Relaxed crystal structures

SrF2 (P-62m), relaxed in r2SCAN:
{"group": "P-62m", "cell": {"a": 6.384, "c": 3.709}, "sites": [["Sr", "1b", 0, 0, 0.5], ["Sr", "2c", "1/3", "2/3", 0], ["F", "3f", 0.2568, 0, 0], ["F", "3g", 0.5869, 0, 0.5]]}

SrF2 (P4/nmm), relaxed in r2SCAN:
{"group": "P4/nmm", "origin": 2, "cell": {"a": 3.786, "c": 6.289}, "sites": [["Sr", "2c", 0.25, 0.25, 0.24], ["F", "2a", 0.75, 0.25, 0], ["F", "2c", 0.25, 0.25, 0.6313]]}

SrF2 (Amm2), relaxed in r2SCAN:
{"group": "Amm2", "cell": {"a": 3.739, "b": 25.965, "c": 6.324}, "sites": [["Sr", "2b", 0.5, 0, 0], ["Sr", "4d", 0, 0.0707, 0.4968], ["Sr", "4d", 0, 0.1441, -0.0045], ["Sr", "4e", 0.5, 0.2122, 0.4872], ["F", "2a", 0, 0, 0.2545], ["F", "2b", 0.5, 0, 0.5882], ["F", "4d", 0, 0.0556, 0.8715], ["F", "4e", 0.5, 0.0865, 0.2171], ["F", "4e", 0.5, 0.1287, 0.7062], ["F", "4d", 0, 0.1593, 0.3832], ["F", "4e", 0.5, 0.1985, 0.0966], ["F", "4d", 0, 0.2257, 0.7677]]}
